Relaxed structures from a DFT study of MeOH adsorbed on fluorinated rutile SnO2(110), with 4.7 terminal F and 4.7 bridging F per nm²

They can include metastable forms and reference structures, such as a clean host or a free molecule. Learned potentials proposed many of the starting structures, and made any amorphous part.

A slab (CF24H4O85Sn48), relaxed in r2SCAN+rVV10 with the first 78 atoms held:
162
Lattice="11.7086 0 0 4.0184 10.9974 0 0 0 31" pbc="T T F"
F 2.622 1.834 5.001
F 5.241 3.667 5.001
F 7.865 5.499 5.001
F 10.487 7.33 5.001
F 13.108 9.16 5.001
F 4.019 10.996 5
F 7.162 0.92 5.77
F 9.783 2.751 5.77
F 12.404 4.586 5.769
F 3.317 6.419 5.77
F 5.939 8.251 5.77
F 8.559 10.085 5.769
Sn 11.705 0.003 6.897
Sn 2.618 1.837 6.897
Sn 5.239 3.67 6.898
Sn 7.86 5.502 6.898
Sn 10.481 7.336 6.897
Sn 13.102 9.168 6.897
O 9.626 0.186 7.003
O 4.697 1.655 7.011
O 12.247 2.019 7.004
O 7.318 3.487 7.01
O 3.159 3.853 7.006
O 9.939 5.321 7.011
O 5.781 5.686 7.006
O 12.559 7.154 7.012
O 8.402 7.519 7.005
O 3.473 8.987 7.01
O 11.023 9.352 7.005
O 6.094 10.82 7.011
Sn 5.851 0.004 7.1
Sn 8.472 1.837 7.101
Sn 11.093 3.67 7.098
Sn 13.714 5.503 7.1
Sn 4.627 7.336 7.1
Sn 7.248 9.169 7.099
O 7.161 0.921 8.353
O 9.782 2.755 8.352
O 12.402 4.587 8.352
O 3.316 6.42 8.352
O 5.937 8.254 8.352
O 8.558 10.087 8.352
O 11.704 0.006 8.982
O 2.617 1.838 8.983
O 5.239 3.671 8.984
O 7.86 5.503 8.984
O 10.481 7.336 8.983
O 13.102 9.17 8.983
Sn 1.308 0.92 10.277
Sn 3.929 2.753 10.277
Sn 6.55 4.586 10.278
Sn 9.171 6.419 10.278
Sn 11.792 8.252 10.277
Sn 14.413 10.085 10.277
O 9.217 0.771 10.363
Sn 7.162 0.921 10.416
O 5.106 1.071 10.364
O 11.839 2.604 10.364
Sn 9.783 2.753 10.415
O 7.727 2.903 10.363
O 2.751 4.437 10.364
Sn 12.404 4.586 10.414
O 10.348 4.736 10.364
O 5.373 6.27 10.362
Sn 3.317 6.42 10.415
O 12.969 6.569 10.362
O 7.994 8.103 10.363
Sn 5.938 8.252 10.415
O 3.882 8.402 10.363
O 10.614 9.936 10.362
Sn 8.559 10.085 10.415
O 6.503 10.235 10.362
O 11.706 0.004 11.594
O 2.618 1.837 11.595
O 5.239 3.671 11.595
O 7.86 5.504 11.595
O 10.482 7.336 11.595
O 13.102 9.169 11.594
O 7.159 0.917 12.447
O 9.784 2.754 12.444
O 12.411 4.592 12.45
O 3.315 6.415 12.455
O 5.943 8.252 12.455
O 8.553 10.081 12.452
Sn 2.619 1.841 13.615
Sn 5.24 3.669 13.631
Sn 7.862 5.501 13.631
Sn 10.477 7.335 13.615
O 9.643 0.162 13.658
O 4.675 1.687 13.668
O 12.269 1.977 13.706
O 7.295 3.521 13.675
O 3.186 3.825 13.68
O 9.916 5.351 13.666
O 5.807 5.65 13.69
O 12.538 7.194 13.719
O 8.42 7.483 13.679
O 3.454 9.012 13.655
Sn 13.117 9.178 13.668
O 11.056 9.316 13.712
O 6.065 10.853 13.719
Sn 15.71 10.991 13.668
Sn 5.85 0.002 13.758
Sn 8.471 1.837 13.754
Sn 11.097 3.67 13.75
Sn 13.717 5.507 13.781
Sn 4.629 7.335 13.764
Sn 7.244 9.167 13.781
O 7.146 0.943 15.046
O 9.769 2.779 15.039
O 12.402 4.569 15.052
O 3.328 6.427 15.07
O 5.928 8.243 15.071
O 8.578 10.074 15.055
O 2.657 1.859 15.663
O 5.252 3.662 15.698
O 7.865 5.491 15.699
O 10.448 7.296 15.665
O 15.664 10.951 15.748
O 13.168 9.206 15.75
Sn 1.338 0.905 16.836
Sn 11.794 8.215 16.834
Sn 6.544 4.596 16.947
O 9.228 0.757 16.952
O 11.863 2.56 16.994
Sn 3.944 2.751 16.957
Sn 9.165 6.404 16.962
O 12.938 6.541 16.961
O 8.02 8.051 17.049
O 10.656 9.895 17.013
O 6.535 10.254 16.972
Sn 7.161 0.919 17.116
O 5.095 1.098 17.055
Sn 9.789 2.75 17.102
O 7.713 2.945 17.072
O 2.794 4.397 17.05
Sn 12.42 4.554 17.137
O 10.317 4.746 17.091
O 5.386 6.247 17.065
O 3.849 8.454 17.146
Sn 8.585 10.062 17.14
Sn 3.301 6.432 17.155
Sn 5.934 8.27 17.157
Sn 14.389 10.111 17.251
F 2.619 1.823 18.232
F 10.499 7.326 18.236
F 0.289 0.018 18.284
F 5.255 3.669 18.29
F 7.85 5.494 18.295
F 13.025 8.85 18.282
F 7.222 0.897 19.027
F 9.844 2.502 19.023
F 12.395 4.543 19.04
F 8.606 10.072 19.043
F 3.254 6.41 19.058
F 5.981 8.279 19.059
H 9.795 0.771 19.419
O 13.932 10.798 19.39
H 12.249 10.141 20.439
H 13.751 9.185 20.646
C 13.331 10.181 20.552
H 13.603 10.778 21.421

A slab (CF24H4O85Sn48), relaxed in r2SCAN+rVV10 with the first 78 atoms held:
162
Lattice="11.7086 0 0 4.0184 10.9974 0 0 0 31" pbc="T T F"
F 2.622 1.834 5.001
F 5.241 3.667 5.001
F 7.865 5.499 5.001
F 10.487 7.33 5.001
F 13.108 9.16 5.001
F 4.019 10.996 5
F 7.162 0.92 5.77
F 9.783 2.751 5.77
F 12.404 4.586 5.769
F 3.317 6.419 5.77
F 5.939 8.251 5.77
F 8.559 10.085 5.769
Sn 11.705 0.003 6.897
Sn 2.618 1.837 6.897
Sn 5.239 3.67 6.898
Sn 7.86 5.502 6.898
Sn 10.481 7.336 6.897
Sn 13.102 9.168 6.897
O 9.626 0.186 7.003
O 4.697 1.655 7.011
O 12.247 2.019 7.004
O 7.318 3.487 7.01
O 3.159 3.853 7.006
O 9.939 5.321 7.011
O 5.781 5.686 7.006
O 12.559 7.154 7.012
O 8.402 7.519 7.005
O 3.473 8.987 7.01
O 11.023 9.352 7.005
O 6.094 10.82 7.011
Sn 5.851 0.004 7.1
Sn 8.472 1.837 7.101
Sn 11.093 3.67 7.098
Sn 13.714 5.503 7.1
Sn 4.627 7.336 7.1
Sn 7.248 9.169 7.099
O 7.161 0.921 8.353
O 9.782 2.755 8.352
O 12.402 4.587 8.352
O 3.316 6.42 8.352
O 5.937 8.254 8.352
O 8.558 10.087 8.352
O 11.704 0.006 8.982
O 2.617 1.838 8.983
O 5.239 3.671 8.984
O 7.86 5.503 8.984
O 10.481 7.336 8.983
O 13.102 9.17 8.983
Sn 1.308 0.92 10.277
Sn 3.929 2.753 10.277
Sn 6.55 4.586 10.278
Sn 9.171 6.419 10.278
Sn 11.792 8.252 10.277
Sn 14.413 10.085 10.277
O 9.217 0.771 10.363
Sn 7.162 0.921 10.416
O 5.106 1.071 10.364
O 11.839 2.604 10.364
Sn 9.783 2.753 10.415
O 7.727 2.903 10.363
O 2.751 4.437 10.364
Sn 12.404 4.586 10.414
O 10.348 4.736 10.364
O 5.373 6.27 10.362
Sn 3.317 6.42 10.415
O 12.969 6.569 10.362
O 7.994 8.103 10.363
Sn 5.938 8.252 10.415
O 3.882 8.402 10.363
O 10.614 9.936 10.362
Sn 8.559 10.085 10.415
O 6.503 10.235 10.362
O 11.706 0.004 11.594
O 2.618 1.837 11.595
O 5.239 3.671 11.595
O 7.86 5.504 11.595
O 10.482 7.336 11.595
O 13.102 9.169 11.594
O 7.161 0.921 12.445
O 9.786 2.756 12.447
O 12.41 4.589 12.451
O 3.313 6.418 12.454
O 5.94 8.256 12.455
O 8.552 10.08 12.45
Sn 11.704 0.005 13.63
Sn 2.616 1.833 13.614
Sn 10.486 7.336 13.618
Sn 13.101 9.17 13.63
Sn 5.848 0.005 13.75
O 9.649 0.153 13.676
O 4.676 1.698 13.703
O 12.27 1.986 13.669
O 7.301 3.513 13.661
Sn 5.253 3.681 13.666
O 3.19 3.818 13.722
O 9.907 5.355 13.708
Sn 7.848 5.494 13.668
O 5.801 5.659 13.662
O 12.542 7.188 13.677
O 8.425 7.479 13.718
O 3.448 9.022 13.687
O 11.046 9.32 13.669
O 6.068 10.846 13.678
Sn 8.475 1.838 13.756
Sn 11.094 3.672 13.758
Sn 13.718 5.504 13.78
Sn 4.625 7.338 13.763
Sn 7.246 9.165 13.781
O 7.174 0.897 15.038
O 9.8 2.731 15.048
O 12.38 4.604 15.054
O 3.323 6.433 15.069
O 5.924 8.247 15.07
O 8.56 10.107 15.052
O 11.693 0.007 15.697
O 2.582 1.807 15.662
O 5.301 3.712 15.749
O 10.514 7.37 15.67
O 13.1 9.175 15.698
O 7.803 5.466 15.751
Sn 3.893 2.768 16.836
O 7.727 2.915 16.949
Sn 9.17 6.457 16.851
Sn 14.419 10.073 16.948
Sn 1.29 0.921 16.956
O 5.081 1.117 16.995
O 11.855 2.576 17.041
O 2.717 4.418 16.953
O 10.308 4.776 17.027
O 8.028 8.136 16.955
Sn 11.797 8.268 16.962
O 9.229 0.723 17.07
Sn 7.157 0.926 17.101
Sn 9.789 2.751 17.123
Sn 12.378 4.608 17.139
O 5.405 6.217 17.132
O 12.945 6.621 17.059
O 3.869 8.421 17.074
O 10.647 9.928 17.093
Sn 8.543 10.121 17.136
O 6.459 10.272 17.057
Sn 6.575 4.559 17.227
Sn 3.321 6.399 17.154
Sn 5.956 8.236 17.154
F 2.614 1.851 18.233
F 10.467 7.353 18.242
F 11.688 0.006 18.289
F 4.913 3.673 18.292
F 7.92 5.851 18.286
F 13.111 9.176 18.296
F 7.071 1.197 19.021
F 9.761 2.727 19.029
F 12.392 4.583 19.041
F 8.566 10.134 19.04
F 3.304 6.36 19.059
F 6.003 8.238 19.059
O 7.098 3.893 19.312
H 7.093 2.914 19.387
H 6.509 5.577 20.328
C 6.532 4.503 20.498
H 5.525 4.132 20.675
H 7.189 4.275 21.335

A slab (CF24H4O85Sn48), relaxed in r2SCAN+rVV10 with the first 78 atoms held:
162
Lattice="11.7086 0 0 4.0184 10.9974 0 0 0 31" pbc="T T F"
F 2.622 1.834 5.001
F 5.241 3.667 5.001
F 7.865 5.499 5.001
F 10.487 7.33 5.001
F 13.108 9.16 5.001
F 4.019 10.996 5
F 7.162 0.92 5.77
F 9.783 2.751 5.77
F 12.404 4.586 5.769
F 3.317 6.419 5.77
F 5.939 8.251 5.77
F 8.559 10.085 5.769
Sn 11.705 0.003 6.897
Sn 2.618 1.837 6.897
Sn 5.239 3.67 6.898
Sn 7.86 5.502 6.898
Sn 10.481 7.336 6.897
Sn 13.102 9.168 6.897
O 9.626 0.186 7.003
O 4.697 1.655 7.011
O 12.247 2.019 7.004
O 7.318 3.487 7.01
O 3.159 3.853 7.006
O 9.939 5.321 7.011
O 5.781 5.686 7.006
O 12.559 7.154 7.012
O 8.402 7.519 7.005
O 3.473 8.987 7.01
O 11.023 9.352 7.005
O 6.094 10.82 7.011
Sn 5.851 0.004 7.1
Sn 8.472 1.837 7.101
Sn 11.093 3.67 7.098
Sn 13.714 5.503 7.1
Sn 4.627 7.336 7.1
Sn 7.248 9.169 7.099
O 7.161 0.921 8.353
O 9.782 2.755 8.352
O 12.402 4.587 8.352
O 3.316 6.42 8.352
O 5.937 8.254 8.352
O 8.558 10.087 8.352
O 11.704 0.006 8.982
O 2.617 1.838 8.983
O 5.239 3.671 8.984
O 7.86 5.503 8.984
O 10.481 7.336 8.983
O 13.102 9.17 8.983
Sn 1.308 0.92 10.277
Sn 3.929 2.753 10.277
Sn 6.55 4.586 10.278
Sn 9.171 6.419 10.278
Sn 11.792 8.252 10.277
Sn 14.413 10.085 10.277
O 9.217 0.771 10.363
Sn 7.162 0.921 10.416
O 5.106 1.071 10.364
O 11.839 2.604 10.364
Sn 9.783 2.753 10.415
O 7.727 2.903 10.363
O 2.751 4.437 10.364
Sn 12.404 4.586 10.414
O 10.348 4.736 10.364
O 5.373 6.27 10.362
Sn 3.317 6.42 10.415
O 12.969 6.569 10.362
O 7.994 8.103 10.363
Sn 5.938 8.252 10.415
O 3.882 8.402 10.363
O 10.614 9.936 10.362
Sn 8.559 10.085 10.415
O 6.503 10.235 10.362
O 11.706 0.004 11.594
O 2.618 1.837 11.595
O 5.239 3.671 11.595
O 7.86 5.504 11.595
O 10.482 7.336 11.595
O 13.102 9.169 11.594
O 7.16 0.919 12.445
O 9.787 2.755 12.446
O 12.41 4.59 12.452
O 3.315 6.415 12.455
O 5.943 8.252 12.455
O 8.552 10.081 12.451
Sn 2.62 1.841 13.615
Sn 5.24 3.669 13.631
Sn 7.861 5.502 13.631
Sn 10.478 7.336 13.615
O 9.644 0.163 13.658
O 4.676 1.687 13.666
O 12.269 1.977 13.712
O 7.295 3.521 13.675
O 3.187 3.824 13.679
O 9.916 5.352 13.668
O 5.806 5.65 13.69
O 12.539 7.193 13.718
O 8.419 7.484 13.68
O 3.455 9.013 13.655
Sn 13.118 9.178 13.668
O 11.056 9.317 13.706
O 6.064 10.854 13.719
Sn 15.71 10.992 13.667
Sn 5.85 0 13.751
Sn 8.473 1.839 13.754
Sn 11.096 3.671 13.757
Sn 13.717 5.506 13.78
Sn 4.628 7.334 13.764
Sn 7.243 9.168 13.781
O 7.144 0.943 15.039
O 9.767 2.776 15.046
O 12.408 4.565 15.055
O 3.328 6.425 15.071
O 5.927 8.244 15.071
O 8.576 10.081 15.053
O 2.667 1.855 15.665
O 5.248 3.662 15.699
O 7.864 5.489 15.698
O 10.447 7.307 15.663
O 13.17 9.208 15.748
O 15.665 10.953 15.75
Sn 1.341 0.906 16.834
Sn 11.796 8.219 16.836
Sn 6.543 4.595 16.947
O 9.228 0.756 16.955
O 11.863 2.552 17.013
Sn 3.945 2.754 16.962
O 2.791 4.395 17.049
Sn 9.168 6.404 16.957
O 12.94 6.545 16.972
O 10.647 9.898 16.995
O 6.539 10.255 16.961
Sn 7.162 0.913 17.103
O 5.106 1.103 17.091
Sn 9.784 2.754 17.116
O 7.693 2.931 17.072
Sn 12.417 4.555 17.14
O 10.326 4.755 17.055
O 5.389 6.25 17.065
O 8.016 8.05 17.05
O 3.844 8.45 17.146
Sn 8.584 10.059 17.138
Sn 3.301 6.429 17.157
Sn 5.931 8.271 17.155
Sn 14.397 10.116 17.251
F 2.62 1.817 18.236
F 10.495 7.33 18.232
F 5.252 3.676 18.295
F 7.856 5.487 18.29
F 12.989 8.9 18.283
F 4.341 10.967 18.282
F 7.374 0.776 19.024
F 9.784 2.688 19.027
F 12.4 4.539 19.043
F 8.602 10.079 19.04
F 3.277 6.389 19.058
F 5.967 8.307 19.059
H 9.022 0.223 19.423
O 13.91 10.775 19.395
H 11.085 1.138 20.439
C 10.682 0.133 20.553
H 15.496 10.397 20.64
H 10.033 0.077 21.425

A slab (CF24H4O85Sn48), relaxed in r2SCAN+rVV10 with the first 78 atoms held:
162
Lattice="11.7086 0 0 4.0184 10.9974 0 0 0 31" pbc="T T F"
F 2.622 1.834 5.001
F 5.241 3.667 5.001
F 7.865 5.499 5.001
F 10.487 7.33 5.001
F 13.108 9.16 5.001
F 4.019 10.996 5
F 7.162 0.92 5.77
F 9.783 2.751 5.77
F 12.404 4.586 5.769
F 3.317 6.419 5.77
F 5.939 8.251 5.77
F 8.559 10.085 5.769
Sn 11.705 0.003 6.897
Sn 2.618 1.837 6.897
Sn 5.239 3.67 6.898
Sn 7.86 5.502 6.898
Sn 10.481 7.336 6.897
Sn 13.102 9.168 6.897
O 9.626 0.186 7.003
O 4.697 1.655 7.011
O 12.247 2.019 7.004
O 7.318 3.487 7.01
O 3.159 3.853 7.006
O 9.939 5.321 7.011
O 5.781 5.686 7.006
O 12.559 7.154 7.012
O 8.402 7.519 7.005
O 3.473 8.987 7.01
O 11.023 9.352 7.005
O 6.094 10.82 7.011
Sn 5.851 0.004 7.1
Sn 8.472 1.837 7.101
Sn 11.093 3.67 7.098
Sn 13.714 5.503 7.1
Sn 4.627 7.336 7.1
Sn 7.248 9.169 7.099
O 7.161 0.921 8.353
O 9.782 2.755 8.352
O 12.402 4.587 8.352
O 3.316 6.42 8.352
O 5.937 8.254 8.352
O 8.558 10.087 8.352
O 11.704 0.006 8.982
O 2.617 1.838 8.983
O 5.239 3.671 8.984
O 7.86 5.503 8.984
O 10.481 7.336 8.983
O 13.102 9.17 8.983
Sn 1.308 0.92 10.277
Sn 3.929 2.753 10.277
Sn 6.55 4.586 10.278
Sn 9.171 6.419 10.278
Sn 11.792 8.252 10.277
Sn 14.413 10.085 10.277
O 9.217 0.771 10.363
Sn 7.162 0.921 10.416
O 5.106 1.071 10.364
O 11.839 2.604 10.364
Sn 9.783 2.753 10.415
O 7.727 2.903 10.363
O 2.751 4.437 10.364
Sn 12.404 4.586 10.414
O 10.348 4.736 10.364
O 5.373 6.27 10.362
Sn 3.317 6.42 10.415
O 12.969 6.569 10.362
O 7.994 8.103 10.363
Sn 5.938 8.252 10.415
O 3.882 8.402 10.363
O 10.614 9.936 10.362
Sn 8.559 10.085 10.415
O 6.503 10.235 10.362
O 11.706 0.004 11.594
O 2.618 1.837 11.595
O 5.239 3.671 11.595
O 7.86 5.504 11.595
O 10.482 7.336 11.595
O 13.102 9.169 11.594
O 12.401 4.586 12.444
O 3.32 6.423 12.446
O 7.163 0.926 12.456
O 9.775 2.749 12.451
O 5.943 8.257 12.452
O 8.553 10.086 12.455
Sn 11.709 0.006 13.615
Sn 2.616 1.839 13.63
Sn 5.238 3.672 13.631
Sn 7.858 5.5 13.615
O 9.648 0.147 13.718
O 4.671 1.691 13.69
O 12.27 1.989 13.666
O 7.291 3.516 13.68
O 3.183 3.82 13.675
O 9.918 5.364 13.706
O 5.803 5.654 13.668
O 12.543 7.179 13.659
Sn 10.495 7.347 13.669
O 8.431 7.485 13.718
O 3.44 9.022 13.711
Sn 13.088 9.16 13.668
O 11.042 9.326 13.655
O 6.076 10.855 13.679
Sn 5.849 0.006 13.764
Sn 8.469 1.833 13.782
Sn 11.089 3.671 13.75
Sn 13.716 5.503 13.753
Sn 4.628 7.339 13.758
Sn 7.252 9.171 13.781
O 12.418 4.562 15.038
O 3.331 6.397 15.046
O 7.149 0.914 15.071
O 9.784 2.772 15.053
O 5.918 8.264 15.055
O 8.568 10.095 15.071
O 0.029 0.045 15.665
O 2.613 1.85 15.699
O 5.226 3.679 15.698
O 7.82 5.481 15.663
O 10.541 7.387 15.748
O 13.036 9.132 15.75
Sn 9.139 6.436 16.836
Sn 14.41 10.123 16.834
Sn 3.933 2.745 16.947
O 9.248 0.8 16.962
Sn 1.312 0.937 16.962
Sn 6.533 4.59 16.957
O 10.323 4.781 16.994
O 12.957 6.584 16.954
O 7.96 8.084 16.971
O 3.84 8.444 17.012
O 6.476 10.287 17.049
O 5.091 1.093 17.066
O 11.869 2.594 17.091
Sn 9.766 2.787 17.137
O 7.683 2.944 17.051
O 2.765 4.397 17.073
Sn 12.397 4.59 17.101
O 5.381 6.243 17.056
Sn 3.316 6.422 17.116
Sn 5.911 8.276 17.14
O 10.647 9.885 17.147
Sn 7.176 0.909 17.156
Sn 8.562 10.068 17.157
Sn 11.815 8.227 17.251
F 11.686 0.015 18.235
F 7.858 5.519 18.232
F 2.626 1.848 18.294
F 5.221 3.672 18.29
F 10.186 7.326 18.283
F 13.181 9.488 18.283
F 9.791 2.798 19.04
F 12.341 4.837 19.022
F 3.252 6.448 19.027
F 5.891 8.266 19.043
F 7.223 0.931 19.059
F 8.516 10.058 19.059
H 12.4 6.571 19.42
O 12.271 7.54 19.391
H 13.94 8.211 20.455
C 12.857 8.164 20.557
H 12.428 9.158 20.645
H 12.582 7.565 21.423
